Relaxed structures: Fm-3m HgF2(100) on I-4 Cu2ZnGeTe4(001)

5 cells of HgF2(100) on 2 of Cu2ZnGeTe4(001), with [01-3] along [110]; the film is strained by −3.2% and −3.2% in the plane and +3.4% along its normal. The learned potential PET-MAD placed the film on the substrate, for up to three pairs of terminations. DFT then relaxed up to 6 Å on each side of the interface, with the rest of the substrate held and the rest of the film rigid, and the same atoms of each slab alone.

The interface (16 Cu, 80 F, 8 Ge, 40 Hg, 32 Te and 8 Zn atoms), relaxed in r2SCAN+rVV10:
184
Lattice="5.9938 5.9938 0 -5.9938 5.9938 0 0 0 60.48" pbc="T T F"
Ge 1.368 9.97 7.318
Te 1.425 7.291 7.428
Te 1.09 2.091 7.643
Te -1.348 10.322 7.627
Te -1.075 3.926 7.654
Cu 3.636 6.529 8.439
Zn 0.06 0.183 9.13
Cu 2.967 3.017 9.137
Zn -0.08 5.886 9.148
Cu 2.914 8.94 9.061
Te -1.522 7.536 10.597
Te 1.458 10.464 10.605
Te -1.576 1.617 10.727
Te 1.525 4.445 10.692
Cu 0 2.997 12.168
Ge -2.997 5.994 12.168
Ge 2.997 5.994 12.168
Cu 0 8.991 12.168
Te 1.432 1.493 13.676
Te -1.432 4.501 13.676
Te 1.432 7.486 13.676
Te -1.432 10.495 13.676
Cu 0 0 15.151
Zn -2.997 2.997 15.151
Zn 2.997 2.997 15.151
Cu 0 5.994 15.151
Te -4.501 4.562 16.626
Te 1.493 4.562 16.626
Te -1.493 7.426 16.626
Te 4.501 7.426 16.626
Ge 0 2.997 18.133
Cu -2.997 5.994 18.133
Cu 2.997 5.994 18.133
Ge 0 8.991 18.133
Te -1.565 4.489 19.641
Te 4.429 4.489 19.641
Te -4.429 7.498 19.641
Te 1.565 7.498 19.641
Zn 0 0 21.116
Cu -2.997 2.997 21.116
Cu 2.997 2.997 21.116
Zn 0 5.994 21.116
Te -1.504 1.565 22.591
Te 1.504 4.429 22.591
Te -1.504 7.559 22.591
Te 1.504 10.423 22.591
Cu 0 2.997 24.098
Ge -2.997 5.994 24.098
Ge 2.997 5.994 24.098
Cu 0 8.991 24.098
Te 1.382 1.469 25.58
Te -1.426 4.492 25.599
Te 1.43 7.548 25.61
Te -1.41 10.482 25.601
Cu -0.065 6.069 27.031
Zn -3.014 8.93 27.036
Cu -0.047 0.056 27.152
Zn -2.993 3.05 27.209
Te 1.56 4.641 28.371
Te -1.4 7.597 28.484
Te 4.391 7.394 28.637
Te -4.499 4.644 28.656
Ge 0.004 3.119 29.764
Cu -2.918 6.045 29.873
F -1.045 4.489 30.319
F -0.849 10.959 30.94
F 0.423 7.948 31.087
F -2.646 2.646 31.4
F 2.12 4.796 31.373
F -2.315 6.924 31.408
Hg -4.173 4.363 31.53
Hg 3.528 6.514 31.63
Hg 0.863 2.091 31.804
Hg -1.53 9.089 31.901
Hg 0.141 5.991 31.974
F -4.692 6.335 33.057
F -1.039 1.539 33.348
F 2.553 2.644 33.314
F 0.173 4.227 33.291
F 0.562 9.75 33.291
F -2.639 4.74 33.371
F 4.005 4.859 33.416
F 1.938 6.645 33.512
F -0.942 7.378 33.538
Hg -2.846 6.772 34.641
Hg -1.55 3.303 34.693
Hg 2.078 4.513 34.718
Hg 5.659 5.698 34.686
Hg 0.81 8.092 34.87
F 2.609 2.665 36.122
F 0.251 3.898 36.11
F -4.593 6.275 36.081
F 2.647 8.7 36.127
F -0.969 1.532 36.154
F -2.18 5.091 36.157
F 3.846 5.106 36.179
F 1.43 6.261 36.2
F -1.013 7.481 36.219
F 0.23 9.916 36.158
Hg 0.823 2.096 37.574
Hg -3.972 4.494 37.574
Hg -0.376 5.692 37.574
Hg 3.22 6.891 37.574
Hg -1.575 9.289 37.574
F -0.976 1.497 39.006
F 2.621 2.695 39.006
F 0.223 3.894 39.006
F -2.174 5.093 39.006
F 3.82 5.093 39.006
F -4.572 6.292 39.006
F 1.422 6.292 39.006
F -0.976 7.49 39.006
F 2.621 8.689 39.006
F 0.223 9.888 39.006
Hg -1.575 3.295 40.439
Hg 2.021 4.494 40.439
Hg 5.618 5.692 40.439
Hg -2.774 6.891 40.439
Hg 0.823 8.09 40.439
F -0.976 1.497 41.871
F 2.621 2.695 41.871
F 0.223 3.894 41.871
F -2.174 5.093 41.871
F 3.82 5.093 41.871
F -4.572 6.292 41.871
F 1.422 6.292 41.871
F -0.976 7.49 41.871
F 2.621 8.689 41.871
F 0.223 9.888 41.871
Hg 0.823 2.096 43.304
Hg -3.972 4.494 43.304
Hg -0.376 5.692 43.304
Hg 3.22 6.891 43.304
Hg -1.575 9.289 43.304
F -0.976 1.497 44.736
F 2.621 2.695 44.736
F 0.223 3.894 44.736
F -2.174 5.093 44.736
F 3.82 5.093 44.736
F -4.572 6.292 44.736
F 1.422 6.292 44.736
F -0.976 7.49 44.736
F 2.621 8.689 44.736
F 0.223 9.888 44.736
Hg -1.575 3.295 46.168
Hg 2.021 4.494 46.168
Hg 5.618 5.692 46.168
Hg -2.774 6.891 46.168
Hg 0.823 8.09 46.168
F -0.976 1.497 47.601
F 2.621 2.695 47.601
F 0.223 3.894 47.601
F -2.174 5.093 47.601
F 3.82 5.093 47.601
F -4.572 6.292 47.601
F 1.422 6.292 47.601
F -0.976 7.49 47.601
F 2.621 8.689 47.601
F 0.223 9.888 47.601
Hg 0.825 2.093 49.035
Hg -3.97 4.49 49.035
Hg -0.373 5.689 49.035
Hg 3.223 6.888 49.035
Hg -1.572 9.285 49.035
F 0.245 3.897 50.357
F 3.841 5.096 50.357
F -4.55 6.295 50.357
F -0.954 7.494 50.357
F 2.642 8.692 50.357
F -0.963 1.498 50.575
F 2.634 2.697 50.575
F -2.161 5.094 50.575
F 1.435 6.293 50.575
F 0.236 9.889 50.575
Hg -1.649 3.264 51.932
Hg 1.948 4.463 51.932
Hg 5.544 5.662 51.932
Hg -2.847 6.86 51.932
Hg 0.749 8.059 51.932
F 0.115 3.87 53.035
F 3.711 5.069 53.035
F -4.68 6.268 53.035
F -1.084 7.467 53.035
F 2.512 8.665 53.035

The strained slab of Fm-3m HgF2(100) alone (80 F and 40 Hg atoms), relaxed in r2SCAN+rVV10:
120
Lattice="5.9938 5.9938 0 -5.9938 5.9938 0 0 0 35.84" pbc="T T F"
F -0.551 7.614 6.832
F -0.356 3.767 6.853
F -3.806 6.758 6.924
F 2.781 4.671 7
F -0.429 11.292 7.187
F 2.586 8.675 7.407
Hg -4.21 4.711 7.657
Hg 3.333 6.625 7.672
Hg 0.788 2.21 7.798
Hg -1.511 9.303 7.828
Hg -0.421 5.704 7.876
F -1.251 1.691 9.113
F 2.637 2.717 9.185
F -2.401 4.946 9.203
F 1.525 6.442 9.255
F 0.485 9.732 9.341
F 0.226 4.03 9.412
F -4.783 6.478 9.398
F -1.038 7.366 9.421
F 3.949 4.987 9.457
Hg -1.587 3.335 10.701
Hg 2.043 4.508 10.7
Hg 5.614 5.68 10.745
Hg -2.861 6.882 10.671
Hg 0.764 8.032 10.761
F 2.613 8.691 12.035
F -0.999 1.526 12.112
F 2.594 2.705 12.111
F -2.21 5.092 12.101
F 1.417 6.301 12.135
F 0.216 3.922 12.177
F 3.805 5.114 12.186
F -4.597 6.292 12.161
F -1.043 7.471 12.187
F 0.22 9.867 12.183
Hg 0.803 2.106 13.567
Hg -3.992 4.504 13.567
Hg -0.396 5.702 13.567
Hg 3.2 6.901 13.567
Hg -1.595 9.299 13.567
F -0.995 1.507 14.999
F 2.601 2.705 14.999
F 0.203 3.904 14.999
F -2.194 5.103 14.999
F 3.8 5.103 14.999
F -4.592 6.302 14.999
F 1.402 6.302 14.999
F -0.995 7.5 14.999
F 2.601 8.699 14.999
F 0.203 9.898 14.999
Hg -1.595 3.305 16.432
Hg 2.002 4.504 16.432
Hg 5.598 5.702 16.432
Hg -2.793 6.901 16.432
Hg 0.803 8.1 16.432
F -0.995 1.507 17.864
F 2.601 2.705 17.864
F 0.203 3.904 17.864
F -2.194 5.103 17.864
F 3.8 5.103 17.864
F -4.592 6.302 17.864
F 1.402 6.302 17.864
F -0.995 7.5 17.864
F 2.601 8.699 17.864
F 0.203 9.898 17.864
Hg 0.803 2.106 19.297
Hg -3.992 4.504 19.297
Hg -0.396 5.702 19.297
Hg 3.2 6.901 19.297
Hg -1.595 9.299 19.297
F -0.995 1.507 20.729
F 2.601 2.705 20.729
F 0.203 3.904 20.729
F -2.194 5.103 20.729
F 3.8 5.103 20.729
F -4.592 6.302 20.729
F 1.402 6.302 20.729
F -0.995 7.5 20.729
F 2.601 8.699 20.729
F 0.203 9.898 20.729
Hg -1.595 3.305 22.162
Hg 2.002 4.504 22.162
Hg 5.598 5.702 22.162
Hg -2.793 6.901 22.162
Hg 0.803 8.1 22.162
F -0.995 1.507 23.594
F 2.601 2.705 23.594
F 0.203 3.904 23.594
F -2.194 5.103 23.594
F 3.8 5.103 23.594
F -4.592 6.302 23.594
F 1.402 6.302 23.594
F -0.995 7.5 23.594
F 2.601 8.699 23.594
F 0.203 9.898 23.594
Hg 0.805 2.103 25.028
Hg -3.99 4.5 25.028
Hg -0.393 5.699 25.028
Hg 3.203 6.898 25.028
Hg -1.592 9.295 25.028
F 0.225 3.907 26.35
F 3.821 5.106 26.35
F -4.57 6.305 26.35
F -0.974 7.504 26.35
F 2.622 8.702 26.35
F -0.982 1.508 26.568
F 2.614 2.707 26.568
F -2.181 5.104 26.568
F 1.415 6.303 26.568
F 0.216 9.899 26.568
Hg -1.668 3.274 27.925
Hg 1.928 4.473 27.925
Hg 5.524 5.672 27.925
Hg -2.867 6.87 27.925
Hg 0.729 8.069 27.925
F 0.095 3.881 29.028
F 3.691 5.079 29.028
F -4.7 6.278 29.028
F -1.104 7.477 29.028
F 2.492 8.675 29.028
